Relaxed structures: P63/mmc BN(0001) on P-3m1 BaMg2As2(10-11)

7 cells of BN(0001) on 1 of BaMg2As2(10-11), with [1-100] along [1-210]; the film is strained by +3.1% and −1.3% in the plane and +0.7% along its normal. The learned potential PET-MAD placed the film on the substrate, for up to three pairs of terminations. DFT then relaxed up to 6 Å on each side of the interface, with the rest of the substrate held and the rest of the film rigid, and the same atoms of each slab alone.

The interface (14 As, 42 B, 7 Ba, 14 Mg and 42 N atoms), relaxed in r2SCAN+rVV10:
119
Lattice="4.468 0 0 -2.234 8.6433 0 0 0 56" pbc="T T F"
Mg -0.002 3.123 7.179
As 2.233 4.406 7.571
Ba -0.002 6.921 7.702
As -0.002 0.687 8.04
Mg 2.233 1.92 8.893
Mg 2.233 4.846 10.24
As -0.002 6.15 11.003
Ba 2.232 8.617 11.271
As 2.233 2.455 11.504
Mg 0 3.744 12.257
Mg 0 6.596 13.714
As 2.234 7.887 14.51
Ba 2.234 1.714 14.716
As 0 4.185 14.921
Mg 2.234 5.476 15.717
Mg 2.234 8.328 17.174
As 2.234 0.976 17.97
Ba 0 3.446 18.176
As 2.234 5.917 18.381
Mg 0 7.209 19.177
Mg 2.234 1.417 20.634
As 0 2.708 21.43
Ba 2.234 5.179 21.636
As 0 7.649 21.841
Mg 0 0.297 22.637
Mg 0 3.149 24.094
As 2.236 4.442 24.85
Ba 0.003 6.919 25.092
As 0.003 0.731 25.338
Mg 2.237 2.035 26.092
Mg 2.242 4.964 27.477
As 0.008 6.201 28.358
Ba -2.223 8.626 28.649
As 2.245 2.473 28.738
Mg 0.012 3.745 29.177
N 0.052 1.231 32.13
B 3.757 2.465 32.135
N 0.051 3.702 32.054
B 1.54 3.7 32.124
B -0.706 4.945 32.118
N 2.286 4.937 32.124
B 1.527 6.168 32.121
B -0.7 7.401 32.128
N 2.286 7.407 32.1
N 0.051 8.641 32.126
B 1.529 8.64 32.14
B 1.535 1.237 32.151
N 2.287 2.467 32.219
N 0.052 6.171 32.177
B 0.013 1.232 35.424
N 1.491 1.232 35.424
B 2.246 2.467 35.422
N 3.726 2.467 35.424
B 0.013 3.701 35.425
N 1.491 3.702 35.424
N -0.743 4.936 35.421
B 2.246 4.936 35.422
B 0.012 6.171 35.419
N 1.491 6.171 35.421
N -0.743 7.406 35.42
B 2.246 7.405 35.421
B 0.012 8.64 35.422
N 1.492 8.641 35.419
N 0.072 1.232 38.692
B 1.551 1.232 38.692
N 2.306 2.467 38.692
B 3.785 2.467 38.692
N 0.072 3.702 38.692
B 1.551 3.702 38.692
B -0.683 4.937 38.692
N 2.306 4.937 38.692
N 0.072 6.171 38.692
B 1.551 6.171 38.692
B -0.683 7.406 38.692
N 2.306 7.406 38.692
N 0.072 8.641 38.692
B 1.551 8.641 38.692
B 0.066 1.233 41.952
N 1.545 1.233 41.952
B 2.3 2.468 41.952
N 3.779 2.468 41.952
B 0.066 3.703 41.952
N 1.545 3.703 41.952
N -0.689 4.937 41.952
B 2.3 4.937 41.952
B 0.066 6.172 41.952
N 1.545 6.172 41.952
N -0.689 7.407 41.952
B 2.3 7.407 41.952
B 0.066 8.642 41.952
N 1.545 8.642 41.952
N 0.087 1.217 45.337
B 1.567 1.217 45.338
N 2.321 2.452 45.337
B 3.801 2.452 45.338
N 0.087 3.687 45.337
B 1.567 3.687 45.338
B -0.667 4.921 45.338
N 2.321 4.922 45.337
N 0.087 6.156 45.337
B 1.567 6.156 45.338
B -0.667 7.391 45.338
N 2.321 7.391 45.337
N 0.087 8.626 45.337
B 1.567 8.626 45.338
B 0.063 1.228 48.683
N 1.542 1.228 48.684
B 2.297 2.463 48.683
N 3.776 2.463 48.684
B 0.063 3.697 48.683
N 1.542 3.697 48.684
N -0.692 4.932 48.684
B 2.297 4.932 48.683
B 0.063 6.167 48.683
N 1.542 6.167 48.684
N -0.692 7.402 48.684
B 2.297 7.402 48.683
B 0.063 8.636 48.683
N 1.542 8.636 48.684

The strained slab of P63/mmc BN(0001) alone (42 B and 42 N atoms), relaxed in r2SCAN+rVV10:
84
Lattice="4.468 0 0 -2.234 8.6433 0 0 0 30.24" pbc="T T F"
N 0.068 1.226 6.756
B 1.548 1.226 6.757
N 2.302 2.461 6.756
B 3.782 2.461 6.756
N 0.068 3.696 6.756
B 1.548 3.696 6.757
B -0.686 4.93 6.756
N 2.302 4.93 6.756
N 0.068 6.165 6.756
B 1.548 6.165 6.757
B -0.686 7.4 6.757
N 2.302 7.4 6.757
N 0.068 8.635 6.756
B 1.548 8.635 6.757
B 0.018 1.232 10.109
N 1.496 1.233 10.109
B 2.252 2.467 10.109
N 3.731 2.467 10.108
B 0.018 3.702 10.109
N 1.497 3.702 10.108
N -0.737 4.937 10.109
B 2.252 4.937 10.109
B 0.018 6.172 10.109
N 1.497 6.172 10.109
N -0.738 7.407 10.109
B 2.252 7.407 10.109
B 0.018 8.642 10.109
N 1.497 8.641 10.109
N 2.262 0.005 13.492
B 3.741 0.005 13.492
N 0.028 1.24 13.492
B 1.507 1.24 13.492
N 2.262 2.474 13.492
B 3.741 2.474 13.492
N 0.028 3.709 13.492
B 1.507 3.709 13.492
B -0.727 4.944 13.492
N 2.262 4.944 13.492
N 0.028 6.178 13.492
B 1.507 6.179 13.492
B -0.727 7.413 13.492
N 2.262 7.413 13.492
B 2.256 0.005 16.752
N 3.735 0.005 16.752
B 0.022 1.24 16.752
N 1.501 1.24 16.752
B 2.256 2.475 16.752
N 3.735 2.475 16.752
B 0.022 3.71 16.752
N 1.501 3.71 16.752
N -0.733 4.944 16.752
B 2.256 4.944 16.752
B 0.022 6.179 16.752
N 1.501 6.179 16.752
N -0.733 7.414 16.752
B 2.256 7.414 16.752
N 0.043 1.224 20.137
B 1.523 1.224 20.138
N 2.277 2.459 20.137
B 3.757 2.459 20.138
N 0.043 3.694 20.137
B 1.523 3.694 20.138
B -0.711 4.929 20.138
N 2.277 4.929 20.137
N 0.043 6.163 20.137
B 1.523 6.163 20.138
B -0.711 7.398 20.138
N 2.277 7.398 20.137
N 0.043 8.633 20.137
B 1.523 8.633 20.138
B 2.253 0 23.483
N 3.732 0 23.484
B 0.019 1.235 23.483
N 1.498 1.235 23.484
B 2.253 2.47 23.483
N 3.732 2.47 23.484
B 0.019 3.704 23.483
N 1.498 3.705 23.484
N -0.736 4.939 23.484
B 2.253 4.939 23.483
B 0.019 6.174 23.483
N 1.498 6.174 23.484
N -0.736 7.409 23.484
B 2.253 7.409 23.483
